Relaxed structures: Fm-3m TaN(100) on I4/m Ta4N5(001)

5 cells of TaN(100) on 1 of Ta4N5(001), with [031] along [100]; the film is strained by −1.3% and −1.3% in the plane and +0.9% along its normal. The learned potential PET-MAD placed the film on the substrate, for up to three pairs of terminations. DFT then relaxed up to 6 Å on each side of the interface, with the rest of the substrate held and the rest of the film rigid, and the same atoms of each slab alone.

The interface (60 N and 54 Ta atoms), relaxed in r2SCAN+rVV10:
114
Lattice="6.8486 0 0 0 6.8486 0 0 0 38.4" pbc="T T F"
N 3.422 3.42 6.954
N 4.691 0.669 7.054
N 0.678 2.151 7.057
N 6.179 4.687 7.054
N 2.156 6.17 7.059
Ta 2.643 1.387 7.29
Ta 5.462 2.636 7.291
Ta 1.387 4.203 7.293
Ta 4.207 5.455 7.292
Ta 4.912 0.678 9.258
N 2.786 1.375 9.269
Ta 0.676 1.928 9.256
N 5.468 2.788 9.268
N 1.373 4.057 9.271
Ta 6.168 4.912 9.253
N 4.059 5.471 9.268
Ta 1.932 6.165 9.257
N 6.847 6.844 9.323
N 4.722 0.633 11.407
Ta 2.693 1.48 11.397
N 0.635 2.13 11.406
Ta 5.362 2.692 11.397
N 3.424 3.42 11.422
Ta 1.485 4.155 11.399
N 6.209 4.72 11.406
Ta 4.15 5.36 11.396
N 2.124 6.216 11.407
N 2.78 1.321 13.511
N 5.524 2.781 13.511
N 1.321 4.066 13.511
N 4.066 5.525 13.51
Ta 4.899 0.712 13.593
Ta 0.711 1.948 13.595
Ta 6.134 4.898 13.594
Ta 1.948 6.135 13.595
N 6.847 6.847 13.553
N 4.759 0.621 15.675
Ta 2.707 1.494 15.667
N 0.62 2.088 15.675
Ta 5.353 2.708 15.667
N 3.423 3.424 15.665
Ta 1.494 4.14 15.668
N 6.226 4.76 15.675
Ta 4.139 5.354 15.668
N 2.087 6.227 15.676
Ta 4.837 0.757 17.748
Ta 0.756 2.007 17.747
Ta 6.09 4.84 17.747
Ta 2.01 6.092 17.749
N 6.847 0 17.92
N 2.787 1.326 17.857
N 5.524 2.788 17.858
N 1.323 4.061 17.857
N 4.059 5.522 17.858
N 3.424 3.425 19.839
N 4.793 0.656 19.864
N 0.656 2.054 19.864
N 6.192 4.794 19.863
N 2.055 6.193 19.865
Ta 2.756 1.439 20.124
Ta 5.411 2.757 20.124
Ta 1.436 4.092 20.123
Ta 4.091 5.41 20.123
Ta -0.001 0 20.204
Ta 4.8 0.685 22.12
Ta 0.678 2.044 22.121
Ta 3.418 3.424 22.145
Ta 6.159 4.805 22.12
Ta 2.037 6.164 22.121
N 6.844 0.001 22.52
N 2.739 1.368 22.479
N 5.476 2.744 22.481
N 1.363 4.106 22.481
N 4.1 5.481 22.479
N 4.795 0.691 24.355
N 0.69 2.055 24.356
N 3.425 3.426 24.392
N 6.16 4.797 24.356
N 2.054 6.161 24.357
Ta 0.001 0.003 24.747
Ta 2.742 1.366 24.741
Ta 5.487 2.743 24.741
Ta 1.366 4.111 24.741
Ta 4.11 5.487 24.741
Ta 4.766 0.681 26.741
Ta 0.657 2.05 26.741
Ta 3.396 3.42 26.741
Ta 6.136 4.79 26.741
Ta 2.026 6.16 26.741
N 2.705 1.365 26.984
N 5.445 2.735 26.984
N 1.336 4.104 26.984
N 4.075 5.474 26.984
N 6.815 6.844 26.984
N 4.803 0.694 28.979
N 0.694 2.064 28.979
N 3.433 3.434 28.979
N 6.173 4.804 28.979
N 2.064 6.173 28.979
Ta 0.011 0.008 29.242
Ta 2.75 1.377 29.242
Ta 5.489 2.747 29.242
Ta 1.38 4.117 29.242
Ta 4.12 5.487 29.242
Ta 4.787 0.677 31.175
Ta 0.678 2.046 31.175
Ta 3.418 3.416 31.175
Ta 6.157 4.786 31.175
Ta 2.048 6.156 31.175
N 2.733 1.363 31.547
N 5.473 2.732 31.547
N 1.364 4.102 31.547
N 4.103 5.472 31.547
N 6.843 6.842 31.547

The slab of I4/m Ta4N5(001) alone (30 N and 24 Ta atoms), relaxed in r2SCAN+rVV10:
54
Lattice="6.8486 0 0 0 6.8486 0 0 0 25.6" pbc="T T F"
N 3.422 3.42 7.289
N 4.691 0.669 7.389
N 0.678 2.151 7.391
N 6.179 4.687 7.388
N 2.156 6.17 7.393
Ta 2.643 1.387 7.625
Ta 5.462 2.636 7.625
Ta 1.387 4.203 7.628
Ta 4.207 5.455 7.626
Ta 4.912 0.678 9.593
N 2.786 1.375 9.604
Ta 0.676 1.928 9.591
N 5.468 2.788 9.603
N 1.373 4.057 9.605
Ta 6.168 4.912 9.588
N 4.059 5.471 9.603
Ta 1.932 6.165 9.591
N 6.847 6.844 9.657
N 4.722 0.633 11.741
Ta 2.693 1.48 11.731
N 0.635 2.13 11.741
Ta 5.362 2.692 11.731
Ta 1.485 4.155 11.733
N 6.209 4.72 11.74
Ta 4.15 5.36 11.73
N 2.124 6.216 11.741
N 3.424 3.42 11.757
N 2.776 1.305 13.845
N 5.54 2.777 13.844
N 1.306 4.068 13.844
N 4.07 5.54 13.844
Ta 4.896 0.716 13.914
Ta 0.715 1.949 13.917
Ta 6.13 4.896 13.916
Ta 1.949 6.129 13.916
N 6.847 6.847 13.892
N 4.779 0.635 16.016
Ta 2.736 1.498 16.013
N 0.634 2.066 16.016
Ta 5.348 2.737 16.012
N 3.422 3.423 15.977
Ta 1.497 4.109 16.012
N 6.21 4.78 16.016
Ta 4.109 5.348 16.013
N 2.066 6.21 16.017
Ta 4.848 0.761 18.002
Ta 0.762 1.996 18.003
Ta 6.084 4.849 18.002
Ta 1.996 6.086 18.003
N 2.784 1.263 18.178
N 5.582 2.783 18.176
N 1.262 4.063 18.175
N 4.062 5.582 18.176
N 6.846 6.847 18.374

The strained slab of Fm-3m TaN(100) alone (30 N and 30 Ta atoms), relaxed in r2SCAN+rVV10:
60
Lattice="6.8486 0 0 0 6.8486 0 0 0 25.6" pbc="T T F"
N 4.811 0.701 6.865
N 0.702 2.07 6.865
N 3.441 3.44 6.864
N 6.181 4.81 6.864
N 2.072 6.18 6.864
Ta 0.017 0.015 7.282
Ta 2.756 1.385 7.282
Ta 5.496 2.755 7.282
Ta 1.387 4.125 7.282
Ta 4.126 5.495 7.282
Ta 4.809 0.701 9.215
Ta 0.7 2.07 9.215
Ta 3.439 3.44 9.215
Ta 6.179 4.81 9.215
Ta 2.07 6.179 9.215
N 0.016 0.016 9.502
N 2.756 1.386 9.502
N 5.495 2.755 9.502
N 1.386 4.125 9.502
N 4.125 5.495 9.501
N 4.817 0.704 11.427
N 0.708 2.073 11.427
N 3.448 3.443 11.427
N 6.187 4.813 11.427
N 2.078 6.183 11.427
Ta 0.026 0.019 11.831
Ta 2.766 1.389 11.831
Ta 5.505 2.759 11.831
Ta 1.396 4.128 11.831
Ta 4.135 5.498 11.831
Ta 4.774 0.694 13.81
Ta 0.665 2.064 13.81
Ta 3.404 3.434 13.81
Ta 6.144 4.803 13.81
Ta 2.034 6.173 13.81
N 6.823 0.009 14.053
N 2.713 1.379 14.053
N 5.453 2.748 14.053
N 1.344 4.118 14.053
N 4.083 5.488 14.053
N 4.811 0.708 16.048
N 0.702 2.078 16.048
N 3.441 3.447 16.048
N 6.181 4.817 16.048
N 2.072 6.187 16.048
Ta 0.018 0.021 16.311
Ta 2.758 1.391 16.311
Ta 5.497 2.761 16.311
Ta 1.388 4.13 16.311
Ta 4.128 5.5 16.311
Ta 4.795 0.69 18.244
Ta 0.686 2.06 18.244
Ta 3.426 3.43 18.244
Ta 6.165 4.8 18.244
Ta 2.056 6.169 18.244
N 0.002 0.007 18.616
N 2.741 1.376 18.616
N 5.481 2.746 18.616
N 1.372 4.116 18.616
N 4.111 5.486 18.616
